Relaxed surfaces of Sc6Ni2Pd (P-3m1)

Miller indices refer to the conventional cell with roughly a = 8.6 Å, c = 21.2 Å. A slab's termination, or an adsorbate's site, needn't be the most stable one. Unless it was free, the lattice is the bulk crystal's, which may come from another functional.

A (01-14) slab (48 Ni, 24 Pd and 144 Sc atoms), relaxed in r2SCAN with the first 80 atoms held:
216
Lattice="8.5887 0 0 0 36.5959 0 0 0 27.8744" pbc="T T F"
Ni 0 16.47 11.531
Sc 0 28.738 11.735
Sc 4.294 19.524 11.781
Sc 0 24.149 11.813
Sc 4.294 33.316 11.762
Sc 2.701 12.236 11.892
Sc 5.888 12.236 11.892
Sc 4.294 26.758 11.879
Sc 1.597 21.326 11.978
Sc 6.991 21.326 11.978
Pd 2.795 24.288 12.002
Pd 5.794 24.288 12.002
Ni 0 36.164 12
Ni 4.294 16.815 12.434
Ni 0 13.734 12.477
Sc 2.147 15.274 12.456
Sc 6.442 15.274 12.456
Pd 1.5 6.26 12.909
Pd 7.089 6.26 12.909
Sc 2.697 9.223 12.933
Sc 5.892 9.223 12.933
Ni 4.294 30.981 12.911
Sc 0 3.791 13.032
Sc 1.594 18.313 13.02
Sc 6.995 18.313 13.02
Sc 4.294 6.4 13.098
Sc 0 11.025 13.13
Sc 0 33.828 13.149
Sc 4.294 1.81 13.176
Sc 4.294 22.307 13.282
Ni 4.294 14.079 13.381
Sc 1.591 26.389 13.418
Sc 6.998 26.389 13.418
Sc 2.691 35.574 13.38
Sc 5.898 35.574 13.38
Ni 1.626 1.858 13.64
Ni 6.963 1.858 13.64
Sc 2.427 29.388 13.763
Sc 6.162 29.388 13.763
Pd 0 31.016 13.897
Ni 4.294 27.676 14.302
Pd 0 8.372 14.422
Ni 2.846 20.477 14.401
Ni 5.743 20.477 14.401
Sc 4.294 11.473 14.545
Sc 1.578 23.349 14.52
Sc 7.01 23.349 14.52
Sc 2.693 32.531 14.451
Sc 5.896 32.531 14.451
Sc 0 0 14.621
Sc 0 16.038 14.615
Sc 4.294 18.298 14.621
Sc 0 20.557 14.627
Sc 1.578 13.247 14.722
Sc 7.01 13.247 14.722
Sc 4.294 25.123 14.698
Sc 2.693 4.065 14.791
Sc 5.896 4.065 14.791
Ni 2.846 16.119 14.842
Ni 5.743 16.119 14.842
Pd 0 28.224 14.821
Ni 4.294 8.92 14.941
Pd 0 5.58 15.346
Sc 2.427 7.208 15.479
Sc 6.162 7.208 15.479
Ni 1.626 34.738 15.603
Ni 6.963 34.738 15.603
Sc 1.591 10.207 15.825
Sc 6.998 10.207 15.825
Sc 2.691 1.022 15.863
Sc 5.898 1.022 15.863
Ni 4.294 22.517 15.862
Sc 4.294 14.289 15.961
Sc 0 2.767 16.093
Sc 0 25.571 16.112
Sc 4.294 30.196 16.144
Sc 4.294 34.786 16.066
Sc 1.594 18.283 16.223
Sc 6.995 18.283 16.223
Sc 0 32.805 16.21
Sc 0 13.053 7.205
Sc 4.294 18.109 7.461
Sc 0 20.555 7.556
Sc 1.713 6.221 7.668
Sc 6.876 6.221 7.668
Sc 2.677 15.352 7.655
Sc 5.912 15.352 7.655
Pd 1.495 18.149 7.921
Pd 7.094 18.149 7.921
Sc 1.886 9.278 8.133
Sc 6.703 9.278 8.133
Ni 4.294 30.44 8.332
Ni 4.294 7.545 8.395
Sc 1.765 2.895 8.645
Sc 6.824 2.895 8.645
Ni 0 10.969 8.581
Sc 0 0.016 8.709
Sc 2.629 12.305 8.739
Sc 5.96 12.305 8.739
Sc 4.294 34.305 8.663
Ni 0 7.661 8.833
Sc 4.294 27.737 8.805
Pd 2.723 0.166 8.861
Pd 5.866 0.166 8.861
Sc 4.294 4.983 8.932
Sc 0 32.556 8.915
Sc 0 15.978 9.005
Sc 1.768 29.777 9.015
Sc 6.821 29.777 9.015
Sc 2.664 20.255 9.22
Sc 5.925 20.255 9.22
Sc 2.223 23.328 9.296
Sc 6.366 23.328 9.296
Ni 0 24.424 9.346
Ni 2.951 32.258 9.469
Ni 5.637 32.258 9.469
Ni 0 21.697 9.669
Pd 4.294 25.146 9.73
Ni 1.812 14.487 9.926
Ni 6.777 14.487 9.926
Pd 4.294 2.338 10.002
Sc 1.63 26.349 10.121
Sc 6.959 26.349 10.121
Sc 0 5.32 10.16
Sc 2.719 17.272 10.189
Sc 5.87 17.272 10.189
Sc 4.294 9.964 10.252
Sc 0 12.669 10.316
Sc 4.294 14.527 10.324
Sc 0 19.014 10.332
Ni 0 2.795 10.427
Sc 2.708 7.217 10.405
Sc 5.88 7.217 10.405
Ni 1.476 10.271 10.511
Ni 7.112 10.271 10.511
Pd 4.294 22.06 10.538
Sc 1.638 34.632 10.507
Sc 6.951 34.632 10.507
Sc 4.294 30.14 10.687
Ni 2.429 28.485 11.149
Ni 6.16 28.485 11.149
Pd 4.294 36.06 11.062
Sc 1.822 1.154 11.184
Sc 6.767 1.154 11.184
Sc 0 8.294 11.426
Sc 2.691 4.148 11.501
Sc 5.898 4.148 11.501
Sc 1.608 31.587 11.557
Sc 6.981 31.587 11.557
Ni 4.294 5.525 16.086
Sc 2.72 27.315 16.295
Sc 5.869 27.315 16.295
Pd 1.568 30.383 16.355
Pd 7.021 30.383 16.355
Sc 2.195 21.319 16.727
Sc 6.394 21.319 16.727
Ni 4.294 19.734 16.842
Ni 0 22.957 16.784
Ni 0 0.535 17.326
Sc 4.294 9.859 17.328
Pd 2.763 12.38 17.287
Pd 5.826 12.38 17.287
Sc 1.595 15.284 17.286
Sc 6.994 15.284 17.286
Sc 0 12.534 17.418
Sc 2.645 24.308 17.365
Sc 5.943 24.308 17.365
Sc 0 28.415 17.375
Sc 4.294 3.349 17.546
Sc 0 7.868 17.461
Sc 4.294 17.118 17.507
Sc 1.598 5.03 17.659
Sc 6.99 5.03 17.659
Ni 0 20.132 17.778
Sc 2.67 32.408 17.796
Sc 5.919 32.408 17.796
Pd 4.294 0.535 18.044
Sc 1.692 35.344 18.032
Sc 6.896 35.344 18.032
Ni 2.501 8.14 18.142
Ni 6.088 8.14 18.142
Sc 4.294 6.384 18.473
Ni 1.486 26.621 18.497
Ni 7.103 26.621 18.497
Ni 0 33.327 18.593
Sc 1.656 2.029 18.726
Sc 6.933 2.029 18.726
Pd 4.294 34.406 18.74
Sc 0 17.688 18.828
Pd 4.294 14.627 18.852
Ni 1.344 22.2 18.854
Ni 7.245 22.2 18.854
Sc 2.605 29.064 18.901
Sc 5.983 29.064 18.901
Sc 1.62 10.252 19.024
Sc 6.969 10.252 19.024
Sc 2.681 19.481 18.988
Sc 5.908 19.481 18.988
Sc 4.294 26.35 19.001
Sc 4.294 22.367 19.133
Sc 0 30.956 19.106
Sc 0 24.379 19.192
Ni 0 15.079 19.393
Pd 4.294 11.587 19.503
Ni 2.907 4.433 19.694
Ni 5.682 4.433 19.694
Ni 0 28.418 19.687
Sc 1.966 13.298 19.822
Sc 6.623 13.298 19.822
Sc 1.651 6.886 20.105
Sc 6.937 6.886 20.105
Sc 2.526 16.37 20.079
Sc 6.063 16.37 20.079
Sc 0 4.242 20.288
Sc 4.294 9.097 20.263
Sc 0 20.725 20.285

A (10-14) slab (48 Ni, 24 Pd and 144 Sc atoms), relaxed in r2SCAN with the first 72 atoms held:
216
Lattice="8.5887 0 0 0 36.5959 0 0 0 26.5544" pbc="T T F"
Pd 0 2.796 11.798
Pd 4.294 15.948 11.846
Ni 0 27.207 11.817
Ni 4.294 28.173 11.781
Sc 1.603 7.865 11.949
Sc 6.985 7.865 11.949
Sc 1.597 32.233 11.903
Sc 6.991 32.233 11.903
Sc 2.703 35.287 11.903
Sc 5.885 35.287 11.903
Sc 2.693 10.938 11.98
Sc 5.896 10.938 11.98
Sc 1.578 20.142 12.034
Sc 7.01 20.142 12.034
Sc 2.701 23.147 11.987
Sc 5.888 23.147 11.987
Ni 4.294 3.74 12.082
Ni 0 15.281 12.197
Sc 0 12.692 12.287
Sc 4.294 30.683 12.413
Sc 4.294 6.361 12.517
Sc 0 24.658 12.517
Sc 4.294 18.634 12.621
Sc 0 0.029 12.747
Ni 0 34.036 12.837
Ni 4.294 8.981 12.952
Sc 2.701 26.17 13.047
Sc 5.888 26.17 13.047
Sc 1.578 29.175 13
Sc 7.01 29.175 13
Sc 2.693 1.783 13.054
Sc 5.896 1.783 13.054
Sc 1.603 4.856 13.085
Sc 6.985 4.856 13.085
Sc 2.703 14.03 13.131
Sc 5.885 14.03 13.131
Sc 1.597 17.084 13.131
Sc 6.991 17.084 13.131
Pd 0 9.925 13.236
Ni 0 22.11 13.217
Pd 4.294 33.369 13.188
Ni 4.294 21.144 13.253
Ni 2.669 6.692 14.592
Ni 5.92 6.692 14.592
Sc 0 26.953 14.592
Sc 4.294 28.436 14.623
Sc 0 31.481 14.629
Sc 1.868 33.995 14.631
Sc 6.721 33.995 14.631
Sc 0 2.598 14.702
Sc 4.294 4.076 14.663
Sc 0 7.146 14.696
Sc 2.427 9.275 14.734
Sc 6.162 9.275 14.734
Sc 4.294 11.789 14.736
Pd 1.5 12.013 14.664
Pd 7.089 12.013 14.664
Sc 0 14.834 14.742
Ni 2.846 19.104 14.714
Ni 5.743 19.104 14.714
Sc 0 19.344 14.711
Sc 2.147 21.635 14.683
Sc 6.442 21.635 14.683
Sc 4.294 23.926 14.654
Ni 1.449 24.166 14.651
Ni 7.14 24.166 14.651
Pd 2.795 31.257 14.701
Pd 5.794 31.257 14.701
Sc 4.294 36.124 14.669
Sc 4.294 16.317 14.773
Ni 1.626 36.578 14.773
Ni 6.963 36.578 14.773
Sc 2.569 26.171 7.539
Sc 6.02 26.171 7.539
Sc 1.73 29.176 7.506
Sc 6.859 29.176 7.506
Sc 2.686 1.685 7.728
Sc 5.903 1.685 7.728
Sc 1.666 4.712 7.7
Sc 6.923 4.712 7.7
Pd 4.294 8.639 7.814
Sc 2.639 14.095 7.766
Sc 5.949 14.095 7.766
Sc 1.603 17.097 7.821
Sc 6.986 17.097 7.821
Pd 0 22.554 7.936
Ni 0 34.276 7.861
Ni 0 10.101 7.976
Ni 4.294 21.138 7.987
Ni 4.294 32.808 7.981
Sc 0 0.192 8.092
Sc 4.294 18.635 8.1
Ni 4.294 3.411 8.313
Ni 0 27.611 8.27
Ni 4.294 27.723 8.328
Ni 0 15.351 8.378
Sc 0 12.718 8.6
Sc 2.694 35.144 8.635
Sc 5.895 35.144 8.635
Pd 0 2.876 8.749
Sc 4.294 5.989 8.734
Sc 2.645 10.889 8.738
Sc 5.943 10.889 8.738
Sc 1.707 32.199 8.733
Sc 6.882 32.199 8.733
Sc 1.626 7.879 8.754
Sc 6.962 7.879 8.754
Pd 4.294 15.948 8.845
Sc 1.62 20.22 8.773
Sc 6.969 20.22 8.773
Sc 2.613 23.183 8.833
Sc 5.976 23.183 8.833
Sc 4.294 30.147 8.996
Sc 0 25.243 9.078
Sc 2.135 27.684 10.146
Sc 6.454 27.684 10.146
Sc 4.294 25.483 10.25
Sc 0 29.913 10.168
Pd 1.499 0.707 10.292
Pd 7.09 0.707 10.292
Sc 4.294 0.88 10.306
Sc 2.479 3.43 10.303
Sc 6.11 3.43 10.303
Sc 0 5.523 10.3
Ni 1.814 12.726 10.266
Ni 6.775 12.726 10.266
Sc 4.294 13.261 10.342
Pd 2.782 18.095 10.296
Pd 5.807 18.095 10.296
Sc 0 34.501 10.288
Ni 2.49 6.043 10.376
Ni 6.098 6.043 10.376
Sc 4.294 8.661 10.424
Sc 0 10.159 10.389
Sc 1.791 15.34 10.384
Sc 6.797 15.34 10.384
Sc 0 17.912 10.418
Sc 4.294 20.9 10.409
Sc 4.294 33.021 10.351
Sc 0 22.371 10.523
Ni 2.453 30.31 10.525
Ni 6.136 30.31 10.525
Ni 1.842 25.051 10.585
Ni 6.747 25.051 10.585
Pd 0 9.932 16.319
Ni 4.294 21.156 16.307
Ni 0 22.092 16.31
Sc 2.699 26.167 16.303
Sc 5.89 26.167 16.303
Sc 1.576 29.214 16.285
Sc 7.012 29.214 16.285
Pd 4.294 33.3 16.3
Sc 2.673 1.796 16.353
Sc 5.916 1.796 16.353
Sc 1.594 4.893 16.373
Sc 6.995 4.893 16.373
Sc 1.568 17.086 16.421
Sc 7.021 17.086 16.421
Sc 4.294 6.645 16.542
Sc 2.731 14.113 16.454
Sc 5.858 14.113 16.454
Sc 0 0.148 16.615
Ni 4.294 9.177 16.736
Sc 4.294 18.578 16.725
Sc 0 24.636 16.667
Ni 0 34.18 16.701
Sc 0 12.657 16.82
Sc 4.294 30.454 16.988
Sc 1.607 20.112 17.301
Sc 6.982 20.112 17.301
Sc 2.722 23.101 17.305
Sc 5.867 23.101 17.305
Ni 4.294 27.901 17.28
Sc 1.618 32.287 17.26
Sc 6.971 32.287 17.26
Sc 2.688 35.392 17.349
Sc 5.9 35.392 17.349
Ni 0 2.793 17.434
Sc 1.587 7.98 17.395
Sc 7.001 7.98 17.395
Sc 2.675 11.049 17.378
Sc 5.914 11.049 17.378
Ni 0 15.172 17.583
Ni 4.294 16.025 17.592
Pd 0 27.367 17.645
Pd 4.294 3.747 17.67
Ni 1.424 0.789 18.574
Ni 7.165 0.789 18.574
Ni 2.765 18.15 18.635
Ni 5.824 18.15 18.635
Pd 2.773 5.944 18.748
Pd 5.816 5.944 18.748
Ni 1.569 13.044 18.686
Ni 7.02 13.044 18.686
Pd 1.571 25.121 18.772
Pd 7.017 25.121 18.772
Ni 2.583 30.545 18.776
Ni 6.006 30.545 18.776
Sc 4.294 20.615 18.939
Sc 0 22.408 18.873
Sc 0 30.161 18.942
Sc 4.294 0.918 18.956
Sc 4.294 13.131 19.04
Sc 0 18.189 19.022
Sc 4.294 25.198 19.003
Sc 2.456 27.929 18.979
Sc 6.133 27.929 18.979
Sc 4.294 32.727 19.031
Sc 1.863 3.235 19.079
Sc 6.725 3.235 19.079
Sc 0 5.922 19.098
Sc 4.294 8.456 19.094
Sc 0 10.734 19.099
Sc 2.112 15.622 19.097
Sc 6.476 15.622 19.097
Sc 0 35.083 19.111

A (11-22) slab (48 Ni, 24 Pd and 144 Sc atoms), relaxed in r2SCAN with the first 85 atoms held:
216
Lattice="14.8761 0 0 0 22.9746 0 0 0 28.1464" pbc="T T F"
Ni 4.152 6.934 11.697
Sc 9.278 7.061 11.748
Pd 4.093 14.531 11.746
Sc 1.078 0.733 11.814
Ni 12.397 7.428 11.896
Sc 3.391 11.67 11.905
Sc 8.999 14.564 11.858
Sc 3.107 19.379 12.083
Sc 0 8.277 12.238
Sc 6.516 12.502 12.219
Sc 0 19.764 12.238
Sc 8.36 4.051 12.258
Sc 11.769 20.148 12.393
Sc 5.877 1.989 12.619
Sc 11.486 4.883 12.572
Ni 2.479 9.125 12.58
Pd 10.783 2.022 12.73
Sc 5.598 9.493 12.728
Sc 13.798 15.82 12.663
Ni 10.724 9.619 12.78
Pd 11.531 14.047 12.947
Sc 1.561 14.148 12.89
Sc 10.842 17.098 12.89
Ni 1.877 21.507 12.941
Ni 1.643 6.392 13.041
Ni 0.939 17.413 13.044
Sc 6.808 21.831 13.072
Sc 6.518 6.465 13.226
Sc 6.36 15.611 13.181
Pd 9.917 22.231 13.233
Sc 0.922 3.64 13.277
Sc 0.657 11.08 13.368
Sc 12.719 0.035 13.546
Sc 12.397 11.452 13.518
Sc 4.048 4.457 13.627
Sc 5.884 18.78 13.571
Sc 9.283 11.905 13.701
Sc 3.404 16.69 13.903
Sc 8.992 19.549 13.88
Ni 8.377 17.023 14.011
Ni 0 1.366 14.083
Sc 3.122 1.394 14.094
Pd 8.186 1.461 14.121
Ni 13.233 9.078 14.123
Sc 3.719 7.474 14.23
Sc 11.157 7.474 14.23
Sc 8.358 8.897 14.207
Ni 9.081 5.87 14.336
Sc 13.956 6.051 14.253
Pd 14.129 13.486 14.338
Sc 4.316 13.554 14.365
Ni 7.438 13.582 14.377
Ni 13.937 20.899 14.449
Sc 13.323 18.373 14.579
Sc 4.034 21.233 14.557
Sc 13.031 3.043 14.759
Sc 3.391 10.49 14.832
Sc 9.917 3.496 14.941
Sc 9.595 14.913 14.913
Sc 1.554 19.142 14.889
Sc 6.781 3.867 15.091
Sc 0.92 8.483 15.233
Sc 6.516 11.308 15.182
Pd 12.397 15.691 15.227
Sc 1.078 22.311 15.279
Ni 5.795 8.556 15.419
Sc 0.63 16.091 15.388
Ni 6.499 20.51 15.416
Pd 10.783 0.901 15.512
Ni 5.561 16.415 15.519
Sc 5.877 0.799 15.57
Sc 11.472 20.824 15.569
Ni 11.59 5.328 15.68
Sc 1.84 5.455 15.731
Pd 11.531 12.926 15.729
Sc 1.561 12.959 15.841
Sc 8.516 22.102 15.797
Ni 4.959 5.823 15.879
Sc 10.829 10.065 15.888
Sc 10.545 17.774 16.066
Sc 0.922 2.446 16.241
Sc 7.438 6.671 16.221
Sc 13.954 10.897 16.202
Sc 7.438 18.158 16.221
Sc 4.331 18.543 16.376
Sc 11.356 1.205 7.74
Pd 10.663 3.933 7.775
Sc 8.282 2.141 7.951
Sc 10.772 13.19 7.953
Pd 11.664 16.014 8.011
Sc 1.64 16.328 8.064
Ni 5.755 19.734 8.12
Sc 10.464 20.767 8.19
Sc 7.536 21.624 8.207
Sc 7.388 9.973 8.332
Sc 13.76 14.16 8.27
Sc 4.452 22.067 8.472
Sc 13.38 3.757 8.676
Sc 6.157 17.227 8.704
Sc 12.969 11.082 8.843
Ni 9.513 0.091 8.9
Ni 6.491 0.818 8.949
Ni 9.872 10.864 8.946
Sc 9.036 15.888 8.936
Sc 3.475 18.797 8.957
Sc 14.349 0.653 9.13
Ni 8.251 19.004 9.074
Sc 14.464 7.714 9.168
Pd 3.911 15.732 9.172
Sc 4.679 2.279 9.331
Sc 8.415 5.25 9.258
Sc 5.064 13.196 9.319
Ni 8.975 8.063 9.423
Ni 3.453 11.3 9.449
Sc 13.852 17.249 9.43
Pd 2.392 0.73 9.471
Sc 8.135 12.736 9.542
Sc 11.465 6.071 9.634
Sc 13.354 20.347 9.598
Sc 1.962 13.498 9.722
Ni 1.116 18.677 9.751
Sc 10.849 18.242 9.97
Sc 1.592 21.181 9.999
Ni 7.23 3.016 10.055
Sc 10.536 3.014 10.142
Sc 3.704 8.84 10.054
Ni 0.099 15.155 10.122
Pd 0.675 3 10.226
Ni 5.907 10.696 10.185
Sc 11.323 9.054 10.315
Sc 0.991 10.454 10.251
Pd 6.747 15.098 10.34
Sc 6.581 7.749 10.385
Sc 11.731 15.122 10.437
Sc 5.931 19.955 10.56
Sc 11.516 22.823 10.567
Sc 2.439 5.219 10.689
Ni 1.626 7.574 10.704
Ni 6.497 22.394 10.653
Sc 5.583 4.778 10.92
Sc 10.856 12.09 10.902
Sc 8.964 20.737 10.889
Sc 2.108 16.605 10.988
Sc 8.536 0.929 11.191
Sc 14.205 5.476 11.161
Sc 8.417 10.087 11.213
Sc 13.968 12.914 11.211
Ni 13.978 22.153 11.215
Pd 4.957 17.331 11.254
Ni 13.329 10.317 11.355
Sc 8.043 17.667 11.383
Sc 13.291 2.418 11.599
Pd 3.288 2.643 11.584
Ni 12.918 18.04 11.587
Sc 4.017 22.484 11.59
Ni 9.853 7.857 16.49
Sc 13.293 0.431 16.604
Sc 3.983 3.304 16.6
Sc 6.41 14.323 16.554
Sc 13.004 7.915 16.698
Pd 3.383 0.403 16.779
Ni 3.173 8.067 16.772
Sc 9.027 12.532 16.85
Sc 3.405 15.45 16.874
Pd 3.928 12.382 17.015
Sc 14.291 20.301 17.009
Pd 2.369 20.636 17.042
Ni 8.848 4.532 17.07
Sc 13.829 13.998 17.053
Sc 8.37 2.013 17.204
Sc 13.822 4.927 17.202
Ni 9.292 19.904 17.173
Ni 8.456 15.737 17.339
Sc 8.026 9.55 17.378
Sc 11.443 2.899 17.574
Sc 1.777 10.302 17.61
Sc 13.429 17.185 17.584
Ni 5.811 7.468 17.721
Sc 4.895 9.765 17.723
Sc 5.227 21.36 17.662
Sc 10.795 15.118 17.779
Ni 0.844 15.507 17.791
Sc 10.741 5.991 17.908
Sc 1.64 17.991 17.941
Pd 6.617 12.002 17.966
Pd 0.646 22.839 17.965
Ni 1.667 4.142 18.068
Sc 0.834 7.184 18.144
Sc 10.561 22.785 18.06
Sc 6.468 4.45 18.202
Ni 6.775 19.335 18.151
Ni 7.393 22.777 18.151
Sc 3.817 6.128 18.332
Ni 14.703 11.966 18.321
Sc 11.859 11.887 18.368
Sc 11.414 19.779 18.525
Sc 5.589 1.497 18.647
Sc 5.744 16.842 18.613
Sc 10.859 8.852 18.804
Pd 5.022 14.247 18.839
Sc 8.899 17.7 18.797
Sc 2.409 1.654 18.941
Sc 1.941 13.422 18.861
Sc 14.221 2.493 18.976
Ni 12.999 6.869 18.973
Ni 4.019 3.585 19.06
Sc 13.89 9.658 19.198
Sc 7.735 7.105 19.311
Sc 7.804 14.237 19.254
Ni 12.21 4.35 19.412
Sc 8.333 20.846 19.38
Sc 13.425 22.278 19.543
Sc 9.337 3.948 19.62
Sc 8.502 0.935 20.142
Sc 11.528 1.803 20.464
Pd 10.71 22.072 20.49

A (11-20) slab (48 Ni, 24 Pd and 144 Sc atoms), relaxed in r2SCAN with the first 72 atoms held:
216
Lattice="14.8761 0 0 0 21.3089 0 0 0 26.3343" pbc="T T F"
Sc 7.438 0 11.744
Sc 4.331 0.414 11.744
Ni 9.315 1.88 11.744
Sc 14.246 2.229 11.744
Pd 2.479 2.66 11.744
Sc 5.281 3.499 11.744
Ni 7.438 4.934 11.744
Pd 0.748 5.037 11.744
Sc 10.56 4.965 11.744
Sc 5.593 6.743 11.744
Sc 2.479 7.231 11.744
Sc 14.219 7.631 11.744
Ni 4.152 9.207 11.744
Sc 9.278 9.343 11.744
Ni 12.397 9.74 11.744
Sc 0 10.654 11.744
Ni 2.479 11.569 11.744
Sc 5.598 11.965 11.744
Ni 10.724 12.102 11.744
Sc 0.657 13.677 11.744
Sc 12.397 14.078 11.744
Sc 9.283 14.566 11.744
Sc 4.316 16.344 11.744
Pd 14.129 16.272 11.744
Ni 7.438 16.375 11.744
Sc 9.595 17.81 11.744
Pd 12.397 18.649 11.744
Sc 0.63 19.08 11.744
Ni 5.561 19.429 11.744
Sc 10.545 20.894 11.744
Pd 3.345 5.037 13.244
Ni 1.643 9.207 13.193
Ni 13.233 12.102 13.193
Pd 11.531 16.272 13.244
Sc 1.554 0.414 13.348
Sc 11.472 2.229 13.346
Sc 13.315 4.965 13.335
Sc 8.36 6.743 13.342
Sc 11.486 7.631 13.323
Sc 6.518 9.343 13.338
Sc 8.358 11.965 13.338
Sc 3.391 13.677 13.323
Sc 6.516 14.566 13.342
Sc 1.561 16.344 13.335
Sc 3.404 19.08 13.346
Sc 13.323 20.894 13.348
Ni 6.499 1.88 13.37
Ni 8.377 19.429 13.37
Sc 8.516 3.499 13.612
Sc 6.36 17.81 13.612
Sc 3.719 10.654 13.892
Sc 11.157 10.654 13.892
Sc 1.078 3.499 14.171
Sc 13.798 17.81 14.171
Sc 8.992 0.414 14.435
Ni 13.937 1.88 14.413
Sc 4.034 2.229 14.437
Sc 5.877 4.965 14.448
Sc 0.922 6.743 14.441
Sc 13.956 9.343 14.445
Sc 0.92 11.965 14.445
Sc 13.954 14.566 14.441
Sc 8.999 16.344 14.448
Sc 10.842 19.08 14.437
Ni 0.939 19.429 14.413
Sc 5.884 20.894 14.435
Pd 10.783 5.037 14.539
Sc 4.048 7.631 14.46
Sc 10.829 13.677 14.46
Pd 4.093 16.272 14.539
Ni 9.081 9.207 14.59
Ni 5.795 12.102 14.59
Sc 0 0 7.327
Sc 2.914 4.607 7.414
Sc 6.512 7.518 7.389
Sc 9.823 7.477 7.365
Sc 2.173 9.578 7.408
Sc 7.438 10.654 7.376
Sc 12.703 11.731 7.408
Sc 5.053 13.831 7.365
Sc 8.364 13.791 7.389
Sc 11.962 16.702 7.414
Sc 11.652 0.334 7.484
Sc 6.913 2.453 7.479
Sc 12.903 3.474 7.458
Sc 13.089 6.84 7.467
Sc 1.787 14.468 7.467
Sc 1.973 17.835 7.458
Sc 7.963 18.856 7.479
Sc 3.224 20.975 7.484
Ni 0.076 4.987 7.626
Ni 14.8 16.321 7.626
Ni 1.865 1.892 7.737
Pd 8.155 5.159 7.709
Pd 6.722 16.149 7.709
Ni 13.011 19.417 7.737
Pd 9.965 2.647 7.761
Ni 11.67 9.193 7.822
Ni 4.982 9.724 7.833
Ni 9.894 11.585 7.833
Ni 3.206 12.116 7.822
Pd 4.911 18.662 7.761
Pd 10.871 5.172 8.783
Pd 4.005 16.137 8.783
Ni 13.902 1.789 8.969
Ni 9.043 9.248 8.958
Ni 5.833 12.061 8.958
Ni 0.974 19.52 8.969
Sc 8.978 0.493 9.134
Sc 4.02 2.224 9.145
Sc 5.842 4.965 9.086
Sc 0.932 6.738 9.109
Sc 4.027 7.616 9.104
Sc 13.969 9.337 9.094
Sc 0.907 11.971 9.094
Sc 10.849 13.693 9.104
Sc 13.944 14.571 9.109
Sc 9.034 16.344 9.086
Sc 10.856 19.085 9.145
Sc 5.898 20.816 9.134
Sc 0.978 3.483 9.424
Sc 13.898 17.826 9.424
Sc 3.701 10.644 9.762
Sc 11.175 10.665 9.762
Ni 6.518 1.916 9.865
Sc 8.517 3.524 9.936
Sc 6.359 17.785 9.936
Ni 8.358 19.393 9.865
Sc 8.358 6.74 10.045
Ni 1.605 9.141 9.986
Ni 13.271 12.168 9.986
Sc 6.518 14.568 10.045
Sc 1.556 0.435 10.056
Sc 11.5 2.254 10.076
Pd 3.299 5.032 10.106
Sc 13.299 5.009 10.103
Sc 11.474 7.622 10.082
Sc 6.535 9.328 10.051
Sc 8.341 11.981 10.051
Sc 3.402 13.687 10.082
Sc 1.577 16.3 10.103
Pd 11.577 16.277 10.106
Sc 3.376 19.055 10.076
Sc 13.32 20.874 10.056
Ni 11.923 8.94 15.864
Ni 5.105 9.407 15.88
Ni 9.771 11.902 15.88
Ni 2.953 12.369 15.864
Sc 6.819 2.232 16.01
Sc 3.106 4.971 15.991
Sc 1.823 9.333 15.959
Sc 13.054 11.976 15.959
Sc 11.77 16.338 15.991
Sc 8.057 19.076 16.01
Sc 0 0 16.127
Sc 11.769 0.414 16.061
Ni 1.979 1.85 16.096
Pd 9.959 2.645 16.097
Sc 12.773 3.426 16.064
Pd 8.179 5.043 16.101
Ni 14.875 5.008 16.106
Sc 12.992 6.674 16.105
Sc 9.885 7.321 16.113
Sc 6.79 7.577 16.109
Sc 8.086 13.732 16.109
Sc 4.991 13.988 16.113
Sc 1.884 14.635 16.105
Ni 0.002 16.301 16.106
Pd 6.698 16.266 16.101
Sc 2.104 17.882 16.064
Pd 4.917 18.664 16.097
Ni 12.897 19.458 16.096
Sc 3.107 20.895 16.061
Sc 7.438 10.654 16.204
Sc 10.802 10.369 17.433
Sc 4.074 10.94 17.433
Sc 4.023 2.275 17.596
Sc 3.992 7.668 17.605
Sc 13.908 9.398 17.617
Sc 0.969 11.911 17.617
Sc 10.884 13.641 17.605
Sc 10.853 19.034 17.596
Sc 8.922 0.412 17.676
Sc 0.967 3.433 17.685
Sc 5.83 4.84 17.693
Pd 10.876 5.098 17.654
Sc 0.978 6.764 17.695
Sc 13.898 14.545 17.695
Pd 4 16.211 17.654
Sc 9.046 16.469 17.693
Sc 13.909 17.876 17.685
Sc 5.954 20.897 17.676
Ni 13.816 1.798 17.956
Ni 8.727 8.922 17.965
Ni 6.149 12.387 17.965
Ni 1.061 19.511 17.956
Sc 8.713 3.574 18.305
Sc 6.163 17.734 18.305
Ni 1.968 9.418 18.362
Ni 12.908 11.891 18.362
Ni 6.678 2.107 18.456
Ni 8.198 19.202 18.456
Sc 11.526 2.19 18.614
Pd 3.124 4.958 18.577
Pd 11.752 16.351 18.577
Sc 3.35 19.119 18.614
Sc 1.5 0.522 18.697
Sc 13.29 4.867 18.689
Sc 8.28 6.677 18.694
Sc 11.343 7.583 18.73
Sc 3.533 13.726 18.73
Sc 6.596 14.632 18.694
Sc 1.586 16.442 18.689
Sc 13.376 20.787 18.697
Sc 6.44 9.425 18.772
Sc 8.436 11.883 18.772
